Relaxed structures from a DFT study of these cases:
- Al vacancy in CuAl (C2/m)
- Cu vacancy in CuAl (C2/m)
- Cu on Al's site in CuAl (C2/m)
- interstitial Cu in CuAl (C2/m)
- interstitial Al in CuAl (C2/m)
- Al on Cu's site in CuAl (C2/m)

They can include metastable forms and reference structures, such as a clean host or a free molecule. Learned potentials proposed many of the starting structures, and made any amorphous part.

A periodic cell (Al120Cu119), relaxed in r2SCAN:
239
Lattice="-8.0556 -12.1939 -5.623 -8.0556 12.1939 -5.623 15.8991 0 -5.6252" pbc="T T T"
Cu -2.432 0 -15.616
Al -0.188 0 -14.399
Al 3.812 -4.063 -14.058
Al -2.149 -2.013 -14.095
Al -2.149 2.013 -14.095
Al 3.812 4.063 -14.058
Al 1.784 -2.009 -13.867
Al 1.784 2.009 -13.867
Al -4.188 0 -13.841
Cu 5.691 -8.146 -12.587
Cu -0.291 -6.094 -12.602
Cu 5.697 -4.073 -12.597
Cu -0.294 -2.032 -12.601
Cu -6.278 0 -12.599
Cu 5.702 0 -12.596
Cu -0.294 2.032 -12.601
Cu 5.697 4.073 -12.597
Cu -0.291 6.094 -12.602
Cu 5.691 8.146 -12.587
Cu 4.05 -6.099 -12.531
Cu -1.939 -4.059 -12.543
Cu -7.925 -2.032 -12.529
Cu 4.053 -2.033 -12.531
Cu -1.922 0 -12.537
Cu -7.925 2.032 -12.529
Cu 4.053 2.033 -12.531
Cu -1.939 4.059 -12.543
Cu 4.05 6.099 -12.531
Al 6.437 -10.24 -11.28
Al 0.398 -8.128 -11.275
Al 6.396 -6.119 -11.273
Cu -4.131 -4.062 -11.252
Al 0.4 -4.063 -11.273
Al -5.585 -2.032 -11.272
Cu 1.854 -2.031 -11.26
Al 6.396 -2.039 -11.271
Al -11.561 0 -11.269
Al 0.399 0 -11.295
Al -5.585 2.032 -11.272
Cu 1.854 2.031 -11.26
Al 6.396 2.039 -11.271
Cu -4.131 4.062 -11.252
Al 0.4 4.063 -11.273
Al 6.396 6.119 -11.273
Al 0.398 8.128 -11.275
Al 6.437 10.24 -11.28
Al 3.306 -8.132 -11.224
Al -2.681 -6.095 -11.224
Cu 1.853 -6.098 -11.249
Al 3.305 -4.066 -11.224
Cu -10.115 -2.033 -11.244
Al -2.676 -2.028 -11.236
Al -8.663 0 -11.217
Cu -4.131 0 -11.248
Al 3.306 0 -11.226
Cu -10.115 2.033 -11.244
Al -2.676 2.028 -11.236
Al 3.305 4.066 -11.224
Al -2.681 6.095 -11.224
Cu 1.853 6.098 -11.249
Al 3.306 8.132 -11.224
Cu 5.644 -8.144 -9.974
Cu -0.34 -6.095 -9.964
Cu -6.326 -4.068 -9.96
Cu 5.646 -4.071 -9.967
Cu -12.31 -2.032 -9.962
Cu -0.34 -2.029 -9.967
Cu -6.325 0 -9.962
Cu 5.647 0 -9.967
Cu -12.31 2.032 -9.962
Cu -0.34 2.029 -9.967
Cu -6.326 4.068 -9.96
Cu 5.646 4.071 -9.967
Cu -0.34 6.095 -9.964
Cu 5.644 8.144 -9.974
Cu 3.991 -10.161 -9.898
Cu -1.989 -8.129 -9.897
Cu 3.998 -6.099 -9.899
Cu -1.987 -4.061 -9.902
Cu -7.973 -2.034 -9.893
Cu 3.997 -2.032 -9.901
Cu -13.945 0 -9.907
Cu -1.987 0 -9.897
Cu -7.973 2.034 -9.893
Cu 3.997 2.032 -9.901
Cu -1.987 4.061 -9.902
Cu 3.998 6.099 -9.899
Cu -1.989 8.129 -9.897
Cu 3.991 10.161 -9.898
Al 1.907 -10.16 -8.651
Al 7.907 -8.127 -8.654
Al 1.911 -6.097 -8.651
Al -4.076 -4.067 -8.651
Al 7.898 -4.066 -8.654
Al 1.909 -2.032 -8.653
Al 7.894 0 -8.653
Al 1.909 2.032 -8.653
Al -4.076 4.067 -8.651
Al 7.898 4.066 -8.654
Al 1.911 6.097 -8.651
Al 7.907 8.127 -8.654
Al 1.907 10.16 -8.651
Al -4.079 -8.136 -8.645
Al -10.068 -6.098 -8.647
Al -10.06 -2.035 -8.645
Al -4.075 0 -8.648
Al -10.06 2.035 -8.645
Al -10.068 6.098 -8.647
Al -4.079 8.136 -8.645
Al -0.106 -8.129 -8.436
Al -6.093 -6.104 -8.431
Al 5.881 -6.104 -8.441
Al -0.106 -4.062 -8.436
Al -6.091 -2.034 -8.433
Al 5.879 -2.034 -8.438
Al -12.073 0 -8.431
Al -0.106 0 -8.436
Al 11.86 0 -8.44
Al -6.091 2.034 -8.433
Al 5.879 2.034 -8.438
Al -0.106 4.062 -8.436
Al -6.093 6.104 -8.431
Al 5.881 6.104 -8.441
Al -0.106 8.129 -8.436
Al -2.12 -10.16 -8.22
Al -8.119 -8.127 -8.217
Al 3.866 -8.136 -8.226
Al -2.123 -6.097 -8.221
Al 9.856 -6.098 -8.224
Al -8.11 -4.066 -8.218
Al 3.864 -4.067 -8.22
Al -2.121 -2.032 -8.218
Al 9.848 -2.035 -8.226
Al -8.106 0 -8.218
Al 3.863 0 -8.223
Al -2.121 2.032 -8.218
Al 9.848 2.035 -8.226
Al -8.11 4.066 -8.218
Al 3.864 4.067 -8.22
Al -2.123 6.097 -8.221
Al 9.856 6.098 -8.224
Al -8.119 8.127 -8.217
Al 3.866 8.136 -8.226
Al -2.12 10.16 -8.22
Cu -4.203 -10.161 -6.973
Cu 1.777 -8.129 -6.974
Cu -4.211 -6.099 -6.972
Cu 1.775 -4.061 -6.969
Cu -4.21 -2.032 -6.971
Cu 7.761 -2.034 -6.978
Cu 1.775 0 -6.974
Cu 13.733 0 -6.964
Cu -4.21 2.032 -6.971
Cu 7.761 2.034 -6.978
Cu 1.775 4.061 -6.969
Cu -4.211 6.099 -6.972
Cu 1.777 8.129 -6.974
Cu -4.203 10.161 -6.973
Cu -5.856 -8.144 -6.898
Cu 0.128 -6.095 -6.907
Cu -5.859 -4.071 -6.904
Cu 6.114 -4.068 -6.911
Cu 0.128 -2.029 -6.905
Cu 12.098 -2.032 -6.909
Cu -5.859 0 -6.905
Cu 6.113 0 -6.909
Cu 0.128 2.029 -6.905
Cu 12.098 2.032 -6.909
Cu -5.859 4.071 -6.904
Cu 6.114 4.068 -6.911
Cu 0.128 6.095 -6.907
Cu -5.856 8.144 -6.898
Al 8.45 0 -5.654
Al -6.65 -10.24 -5.591
Cu -8.056 -8.191 -5.623
Al -3.518 -8.132 -5.648
Al -0.61 -8.128 -5.596
Al -6.608 -6.119 -5.598
Cu -2.065 -6.098 -5.622
Al 2.469 -6.095 -5.647
Cu -8.056 -4.083 -5.623
Al -3.518 -4.066 -5.648
Al -0.613 -4.063 -5.598
Cu 3.919 -4.062 -5.619
Al -6.608 -2.039 -5.6
Cu -2.066 -2.031 -5.611
Al 2.464 -2.028 -5.635
Al 5.372 -2.032 -5.599
Cu 9.903 -2.033 -5.627
Cu -8.056 0 -5.623
Al -3.518 0 -5.645
Al -0.612 0 -5.576
Cu 3.919 0 -5.624
Al 11.349 0 -5.602
Al -6.608 2.039 -5.6
Cu -2.066 2.031 -5.611
Al 2.464 2.028 -5.635
Al 5.372 2.032 -5.599
Cu 9.903 2.033 -5.627
Cu -8.056 4.083 -5.623
Al -3.518 4.066 -5.648
Al -0.613 4.063 -5.598
Cu 3.919 4.062 -5.619
Al -6.608 6.119 -5.598
Cu -2.065 6.098 -5.622
Al 2.469 6.095 -5.647
Al -3.518 8.132 -5.648
Al -0.61 8.128 -5.596
Cu -8.056 8.191 -5.623
Al -6.65 10.24 -5.591
Cu -5.903 -8.146 -4.284
Cu -4.263 -6.099 -4.34
Cu 0.079 -6.094 -4.269
Cu -5.909 -4.073 -4.274
Cu 1.727 -4.059 -4.328
Cu -4.265 -2.033 -4.34
Cu 0.082 -2.032 -4.27
Cu 7.713 -2.032 -4.343
Cu -5.914 0 -4.276
Cu 1.71 0 -4.334
Cu 6.066 0 -4.272
Cu -4.265 2.033 -4.34
Cu 0.082 2.032 -4.27
Cu 7.713 2.032 -4.343
Cu -5.909 4.073 -4.274
Cu 1.727 4.059 -4.328
Cu -4.263 6.099 -4.34
Cu 0.079 6.094 -4.269
Cu -5.903 8.146 -4.284
Al -1.996 -2.009 -3.004
Al 3.976 0 -3.03
Al -1.996 2.009 -3.004
Al -4.024 -4.063 -2.813
Al 1.937 -2.013 -2.776
Al 7.95 0 -2.813
Al 1.937 2.013 -2.776
Al -4.024 4.063 -2.813
Al -0.024 0 -2.472
Cu 2.22 0 -1.255

A periodic cell (Al120Cu119), relaxed in r2SCAN:
239
Lattice="-8.0556 -12.1939 -5.623 -8.0556 12.1939 -5.623 15.8991 0 -5.6252" pbc="T T T"
Cu -2.413 0 -15.596
Al -0.161 0 -14.278
Al -2.174 -2.032 -14.064
Al -2.174 2.032 -14.064
Al 1.795 -2.033 -13.845
Al -4.191 0 -13.842
Al 1.795 2.033 -13.845
Cu 5.702 -8.123 -12.595
Cu -0.292 -6.093 -12.597
Cu 5.699 -4.061 -12.597
Cu -0.295 -2.03 -12.597
Cu -6.281 0 -12.586
Cu 5.687 0 -12.595
Cu -0.295 2.03 -12.597
Cu 5.699 4.061 -12.597
Cu -0.292 6.093 -12.597
Cu 5.702 8.123 -12.595
Cu 4.056 -6.092 -12.528
Cu -1.939 -4.063 -12.526
Cu -7.929 -2.033 -12.529
Cu 4.045 -2.032 -12.532
Cu -1.942 0 -12.53
Cu -7.929 2.033 -12.529
Cu 4.045 2.032 -12.532
Cu -1.939 4.063 -12.526
Cu 4.056 6.092 -12.528
Al 6.375 -10.17 -11.293
Al 0.402 -8.128 -11.279
Al 6.402 -6.089 -11.268
Al 0.401 -4.062 -11.27
Al -5.591 -2.031 -11.261
Al 6.405 -2.023 -11.283
Al -11.576 0 -11.275
Al 0.399 0 -11.269
Al -5.591 2.031 -11.261
Al 6.405 2.023 -11.283
Al 0.401 4.062 -11.27
Al 6.402 6.089 -11.268
Al 0.402 8.128 -11.279
Al 6.375 10.17 -11.293
Al 3.31 -8.131 -11.235
Al -2.681 -6.095 -11.218
Cu 1.855 -6.097 -11.246
Cu -4.135 -4.063 -11.241
Al 3.307 -4.062 -11.222
Cu -10.123 -2.031 -11.247
Al -2.683 -2.03 -11.219
Cu 1.853 -2.031 -11.247
Al -8.667 0 -11.218
Cu -4.137 0 -11.241
Al 3.309 0 -11.218
Cu -10.123 2.031 -11.247
Al -2.683 2.03 -11.219
Cu 1.853 2.031 -11.247
Cu -4.135 4.063 -11.241
Al 3.307 4.062 -11.222
Al -2.681 6.095 -11.218
Cu 1.855 6.097 -11.246
Al 3.31 8.131 -11.235
Cu 5.647 -8.131 -9.97
Cu -0.341 -6.094 -9.96
Cu -6.33 -4.064 -9.964
Cu 5.657 -4.057 -9.968
Cu -12.324 -2.031 -9.967
Cu -0.344 -2.032 -9.958
Cu 5.67 0 -9.955
Cu -12.324 2.031 -9.967
Cu -0.344 2.032 -9.958
Cu -6.33 4.064 -9.964
Cu 5.657 4.057 -9.968
Cu -0.341 6.094 -9.96
Cu 5.647 8.131 -9.97
Cu 4 -10.163 -9.903
Cu -1.985 -8.133 -9.901
Cu 4.003 -6.096 -9.9
Cu -1.995 -4.06 -9.885
Cu -7.978 -2.033 -9.892
Cu 4.008 -2.03 -9.899
Cu -13.971 0 -9.899
Cu -6.324 0 -9.929
Cu -1.991 0 -9.89
Cu -7.978 2.033 -9.892
Cu 4.008 2.03 -9.899
Cu -1.995 4.06 -9.885
Cu 4.003 6.096 -9.9
Cu -1.985 8.133 -9.901
Cu 4 10.163 -9.903
Al -4.076 -8.126 -8.652
Al 7.897 -8.131 -8.652
Al 1.915 -6.095 -8.651
Al 7.896 -4.087 -8.655
Al -10.071 -2.034 -8.651
Al 1.915 -2.028 -8.653
Al 8.082 0 -8.74
Al -10.071 2.034 -8.651
Al 1.915 2.028 -8.653
Al 7.896 4.087 -8.655
Al 1.915 6.095 -8.651
Al -4.076 8.126 -8.652
Al 7.897 8.131 -8.652
Al 1.914 -10.163 -8.643
Al -10.061 -6.087 -8.649
Al -4.086 -4.059 -8.636
Al -4.074 0 -8.639
Al -4.086 4.059 -8.636
Al -10.061 6.087 -8.649
Al 1.914 10.163 -8.643
Al 11.645 0 -8.513
Al -0.104 -8.13 -8.437
Al -6.096 -6.093 -8.429
Al 5.88 -6.1 -8.435
Al -12.084 -4.061 -8.435
Al -0.107 -4.063 -8.433
Al -6.106 -2.043 -8.414
Al 5.903 -2.031 -8.449
Al -12.087 0 -8.437
Al -0.105 0 -8.432
Al -6.106 2.043 -8.414
Al 5.903 2.031 -8.449
Al -12.084 4.061 -8.435
Al -0.107 4.063 -8.433
Al -6.096 6.093 -8.429
Al 5.88 6.1 -8.435
Al -0.104 8.13 -8.437
Al -2.123 -10.162 -8.224
Al -8.114 -8.134 -8.225
Al 3.867 -8.13 -8.221
Al -2.123 -6.097 -8.219
Al 9.858 -6.099 -8.217
Al -8.107 -4.063 -8.212
Al 3.871 -4.058 -8.223
Al 9.859 -2.103 -8.201
Al -2.132 -2.03 -8.206
Al -8.13 0 -8.218
Al 3.88 0 -8.223
Al -2.132 2.03 -8.206
Al 9.859 2.103 -8.201
Al -8.107 4.063 -8.212
Al 3.871 4.058 -8.223
Al -2.123 6.097 -8.219
Al 9.858 6.099 -8.217
Al -8.114 8.134 -8.225
Al 3.867 8.13 -8.221
Al -2.123 10.162 -8.224
Cu -4.214 -10.163 -6.977
Cu 1.778 -8.13 -6.974
Cu -4.213 -6.097 -6.973
Cu 1.78 -4.064 -6.975
Cu 7.773 -2.027 -6.979
Cu 1.783 0 -6.976
Cu 6.163 0 -6.965
Cu 13.688 0 -7.021
Cu 7.773 2.027 -6.979
Cu 1.78 4.064 -6.975
Cu -4.213 6.097 -6.973
Cu 1.778 8.13 -6.974
Cu -4.214 10.163 -6.977
Cu -5.861 -8.13 -6.908
Cu 0.132 -6.097 -6.908
Cu 6.119 -4.066 -6.91
Cu -5.863 -4.048 -6.885
Cu -4.231 -2.011 -6.935
Cu 0.133 -2.032 -6.907
Cu 12.093 -2.025 -6.935
Cu -5.881 0 -6.938
Cu -4.231 2.011 -6.935
Cu 0.133 2.032 -6.907
Cu 12.093 2.025 -6.935
Cu -5.863 4.048 -6.885
Cu 6.119 4.066 -6.91
Cu 0.132 6.097 -6.908
Cu -5.861 8.13 -6.908
Al -3.518 -8.132 -5.651
Al 8.465 0 -5.65
Al -3.518 8.132 -5.651
Al -6.611 -10.163 -5.6
Cu -8.058 -8.13 -5.624
Al -0.613 -8.13 -5.597
Al -6.606 -6.092 -5.598
Cu -2.063 -6.1 -5.623
Al 2.473 -6.096 -5.648
Al -3.51 -4.068 -5.65
Al -0.61 -4.066 -5.599
Cu 3.928 -4.061 -5.626
Cu -8.043 -4.043 -5.625
Cu -2.064 -2.032 -5.625
Al 2.476 -2.03 -5.649
Al 5.389 -2.023 -5.618
Cu 9.911 -2.039 -5.608
Cu -8.046 0 -5.629
Al -3.558 0 -5.582
Al -0.625 0 -5.6
Cu 3.935 0 -5.637
Al 11.361 0 -5.613
Cu -2.064 2.032 -5.625
Al 2.476 2.03 -5.649
Al 5.389 2.023 -5.618
Cu 9.911 2.039 -5.608
Cu -8.043 4.043 -5.625
Al -3.51 4.068 -5.65
Al -0.61 4.066 -5.599
Cu 3.928 4.061 -5.626
Al -6.606 6.092 -5.598
Cu -2.063 6.1 -5.623
Al 2.473 6.096 -5.648
Cu -8.058 8.13 -5.624
Al -0.613 8.13 -5.597
Al -6.611 10.163 -5.6
Al -6.552 -1.942 -5.485
Al -6.552 1.942 -5.485
Cu -5.912 -8.129 -4.274
Cu -4.263 -6.104 -4.343
Cu 0.084 -6.099 -4.273
Cu -5.905 -4.058 -4.269
Cu 1.731 -4.066 -4.341
Cu -4.245 -2.055 -4.312
Cu 0.079 -2.032 -4.275
Cu 7.718 -2.031 -4.34
Cu 1.723 0 -4.342
Cu 6.072 0 -4.282
Cu 0.079 2.032 -4.275
Cu 7.718 2.031 -4.34
Cu -4.245 2.055 -4.312
Cu -5.905 4.058 -4.269
Cu 1.731 4.066 -4.341
Cu -4.263 6.104 -4.343
Cu 0.084 6.099 -4.273
Cu -5.912 8.129 -4.274
Al -2.017 -2.016 -3.033
Al 3.977 0 -3.036
Al -2.017 2.016 -3.033
Al -4.005 -4.086 -2.819
Al 1.959 -2.031 -2.814
Al 7.951 0 -2.812
Al 1.959 2.031 -2.814
Al -4.005 4.086 -2.819
Al -0.074 0 -2.596
Cu 2.192 0 -1.287
Cu -0.016 0 -0.012

A periodic cell (Al120Cu119), relaxed in r2SCAN:
239
Lattice="-8.0556 -12.1939 -5.623 -8.0556 12.1939 -5.623 15.8991 0 -5.6252" pbc="T T T"
Cu -2.426 -0.016 -15.618
Al -0.166 -0.002 -14.284
Al 3.814 -4.065 -14.059
Al -2.174 -2.032 -14.07
Al 3.814 0 -14.059
Al -2.179 2.02 -14.068
Al 3.814 4.069 -14.056
Al 1.795 -2.032 -13.845
Al -4.19 -0.007 -13.846
Al 1.796 2.031 -13.846
Cu 5.699 -8.127 -12.597
Cu -0.295 -6.097 -12.602
Cu 5.696 -4.066 -12.597
Cu -0.296 -2.032 -12.599
Cu -6.281 -0.002 -12.596
Cu 5.696 0.001 -12.597
Cu -0.295 2.032 -12.602
Cu 5.699 4.062 -12.597
Cu -0.285 6.107 -12.596
Cu 5.706 8.109 -12.609
Cu 4.05 -6.102 -12.53
Cu -1.936 -4.063 -12.527
Cu -7.929 -2.032 -12.523
Cu 4.05 -2.032 -12.53
Cu -1.936 -0.002 -12.527
Cu -7.926 2.031 -12.534
Cu 4.05 2.037 -12.53
Cu -1.938 4.063 -12.536
Cu 4.051 6.114 -12.537
Al 6.397 -10.16 -11.275
Al 0.407 -8.135 -11.277
Al 6.394 -6.096 -11.271
Al 0.402 -4.065 -11.274
Al -5.586 -2.032 -11.267
Al 6.392 -2.032 -11.271
Al -11.577 0 -11.271
Al 0.402 0.001 -11.274
Al -5.586 2.031 -11.275
Al 6.394 2.031 -11.271
Al 0.407 4.071 -11.277
Al 6.397 6.095 -11.275
Al 0.417 8.138 -11.272
Al 3.355 8.214 -11.313
Al 6.315 10.162 -11.333
Al 3.309 -8.141 -11.22
Al -2.681 -6.095 -11.227
Cu 1.855 -6.101 -11.249
Cu -4.134 -4.064 -11.245
Al 3.307 -4.067 -11.222
Cu 7.846 -4.063 -11.245
Cu -10.125 -2.032 -11.245
Al -2.681 -2.032 -11.219
Cu 1.854 -2.032 -11.248
Al -8.672 0.001 -11.219
Cu -4.134 0 -11.245
Al 3.307 0.002 -11.222
Cu 7.846 -0.001 -11.245
Cu -10.123 2.034 -11.246
Al -2.681 2.031 -11.227
Cu 1.855 2.037 -11.249
Cu -4.132 4.064 -11.25
Al 3.309 4.076 -11.22
Al -2.68 6.097 -11.224
Cu 1.865 6.116 -11.248
Cu 7.84 8.134 -11.248
Cu 7.84 12.189 -11.248
Cu 5.65 -8.132 -9.963
Cu -0.341 -6.098 -9.967
Cu -6.33 -4.065 -9.96
Cu 5.649 -4.064 -9.963
Cu -12.322 -2.032 -9.965
Cu -0.342 -2.032 -9.964
Cu -6.33 0 -9.96
Cu 5.649 0 -9.963
Cu -12.318 2.032 -9.961
Cu -0.341 2.033 -9.967
Cu -6.326 4.062 -9.966
Cu 5.65 4.068 -9.963
Cu -0.339 6.101 -9.967
Cu 5.63 8.145 -9.995
Cu 3.997 -10.185 -9.912
Cu -1.987 -8.129 -9.9
Cu 4.002 -6.1 -9.898
Cu -1.988 -4.065 -9.893
Cu -7.977 -2.032 -9.893
Cu 3.999 -2.032 -9.896
Cu -13.967 0 -9.895
Cu -1.988 0 -9.893
Cu -7.977 2.033 -9.896
Cu 4.002 2.035 -9.898
Cu -1.987 4.065 -9.9
Cu 3.997 6.12 -9.912
Cu -1.993 8.128 -9.894
Cu 3.984 10.162 -9.878
Al 1.913 -10.169 -8.658
Al -4.077 -8.129 -8.651
Al 7.903 -8.126 -8.651
Al 1.911 -6.098 -8.651
Al 7.902 -4.051 -8.653
Al 7.902 -0.013 -8.653
Al 1.911 2.033 -8.651
Al -4.077 4.065 -8.651
Al 7.903 4.062 -8.651
Al 1.913 6.104 -8.658
Al 7.89 8.131 -8.661
Al -10.067 -6.095 -8.65
Al -4.077 -4.064 -8.647
Al -10.068 -2.032 -8.649
Al 1.91 -2.032 -8.649
Al -4.077 -0.001 -8.647
Al -10.067 2.031 -8.65
Al -10.057 6.085 -8.649
Al -4.082 8.131 -8.65
Al 1.902 10.162 -8.649
Al -0.104 -8.131 -8.439
Al -6.093 -6.098 -8.436
Al 5.888 -6.095 -8.437
Al -0.107 -4.063 -8.432
Al -6.094 -2.032 -8.429
Al 5.882 -2.032 -8.433
Al -0.107 -0.001 -8.432
Al -6.093 2.033 -8.436
Al 5.888 2.031 -8.437
Al -0.104 4.066 -8.439
Al 11.87 4.06 -8.433
Al -6.094 6.096 -8.434
Al 5.877 6.109 -8.445
Al -0.106 8.132 -8.437
Al -2.122 -10.163 -8.222
Al -8.109 -8.126 -8.22
Al 3.866 -8.136 -8.226
Al -2.122 -6.098 -8.219
Al 9.857 -6.087 -8.221
Al -8.112 -4.063 -8.216
Al 3.866 -4.066 -8.219
Al -2.122 -2.032 -8.214
Al -8.112 -0.001 -8.216
Al 3.866 0.002 -8.219
Al -2.122 2.033 -8.219
Al 9.857 2.022 -8.221
Al -8.109 4.061 -8.22
Al 3.866 4.072 -8.226
Al -2.122 6.098 -8.222
Al 9.851 6.098 -8.223
Al -8.115 8.13 -8.223
Al 3.866 8.136 -8.223
Al -2.126 10.162 -8.217
Al 9.913 -2.032 -8.15
Cu -4.212 -10.159 -6.973
Cu 1.777 -8.13 -6.977
Cu -4.213 -6.098 -6.973
Cu 1.776 -4.064 -6.973
Cu -4.215 -2.032 -6.957
Cu 7.768 -2.032 -6.976
Cu 1.776 0 -6.973
Cu 13.762 0.02 -6.986
Cu -4.213 2.033 -6.973
Cu 7.771 2.023 -6.973
Cu 1.777 4.066 -6.977
Cu -4.212 6.095 -6.973
Cu 1.775 8.131 -6.973
Cu -4.219 10.162 -6.973
Cu -5.858 -8.129 -6.907
Cu 0.129 -6.096 -6.907
Cu -5.861 -4.066 -6.905
Cu 6.12 -4.063 -6.904
Cu 0.13 -2.032 -6.9
Cu -5.861 0.001 -6.905
Cu 6.12 -0.002 -6.904
Cu 0.129 2.032 -6.907
Cu 12.107 2.015 -6.914
Cu -5.858 4.064 -6.907
Cu 6.117 4.066 -6.913
Cu 0.13 6.098 -6.911
Cu -5.863 8.13 -6.904
Al -3.521 -4.066 -5.652
Al 11.411 -0.085 -5.69
Al -3.521 0.002 -5.652
Al 2.47 6.098 -5.652
Al -6.602 -10.161 -5.596
Cu -8.053 -8.129 -5.623
Al -3.522 -8.125 -5.642
Al -0.614 -8.13 -5.601
Al -6.597 -6.097 -5.595
Cu -2.066 -6.097 -5.623
Al 2.471 -6.098 -5.65
Al -0.616 -4.061 -5.591
Cu 3.92 -4.064 -5.623
Al -6.602 -2.032 -5.588
Cu -2.068 -2.032 -5.614
Al 2.462 -2.032 -5.638
Al 5.37 -2.032 -5.597
Cu 9.917 -2.032 -5.614
Al -0.616 -0.004 -5.591
Cu 3.92 -0.001 -5.623
Al 8.472 -0.008 -5.649
Al -6.597 2.032 -5.595
Cu -2.066 2.032 -5.623
Al 2.471 2.033 -5.65
Al 5.376 2.032 -5.601
Cu 9.921 2.013 -5.625
Cu -8.053 4.064 -5.623
Al -3.522 4.061 -5.642
Al -0.614 4.066 -5.601
Cu 3.924 4.065 -5.627
Al -6.602 6.096 -5.596
Cu -2.067 6.095 -5.623
Al -3.521 8.129 -5.648
Al -0.616 8.128 -5.596
Al -6.618 10.162 -5.593
Cu -5.907 -8.127 -4.272
Cu -4.255 -6.086 -4.326
Cu 0.085 -6.1 -4.279
Cu -5.902 -4.062 -4.266
Cu 1.724 -4.065 -4.339
Cu -4.259 -2.032 -4.323
Cu 7.705 -2.032 -4.343
Cu -5.902 -0.003 -4.266
Cu 1.724 0 -4.339
Cu 6.063 0.001 -4.271
Cu -4.255 2.022 -4.326
Cu 0.085 2.036 -4.279
Cu 7.717 2.028 -4.344
Cu -5.907 4.062 -4.272
Cu 1.73 4.067 -4.343
Cu -4.263 6.097 -4.338
Cu 0.079 6.097 -4.273
Cu -5.911 8.13 -4.272
Cu 0.043 -2.032 -4.245
Al 3.973 -0.002 -3.027
Al -2.001 2.044 -3.026
Al -2.076 -2.032 -2.928
Al -4.008 -4.027 -2.811
Al 1.944 -2.032 -2.807
Al -4.008 -0.038 -2.811
Al 7.949 -0.003 -2.814
Al 1.962 2.033 -2.811
Al -0.059 -0.001 -2.6
Cu 2.193 0 -1.281
